Relaxed structures: Sr0.5Ca0.5HfO3/KNbO3 on Sr0.5Ca0.5HfO3(001)

Each layer is strained to the substrate's lattice, and an alloy is one ordered cell. In a superlattice, the layers' middles were held while the interfaces relaxed.

Bulk Sr0.5Ca0.5HfO3, strained in its (001) plane, started from a⁻a⁻c⁻ tilts (Sr0.5Ca0.5HfO3), relaxed in r2SCAN:
{"group": "P2/c", "cell": {"a": 5.71, "b": 5.71, "c": 8.152, "beta": 90.08}, "sites": [["Ca", "2f", 0.5, 0.0083, 0.75], ["Hf", "2a", 0, 0, 0], ["Hf", "2b", 0.5, 0.5, 0], ["O", "2e", 0, 0.0607, 0.75], ["O", "2f", 0.5, 0.4218, 0.75], ["O", "4g", 0.2023, 0.2983, 0.0281], ["O", "4g", 0.3022, 0.1985, 0.4627], ["Sr", "2e", 0, 0.4964, 0.75]]}
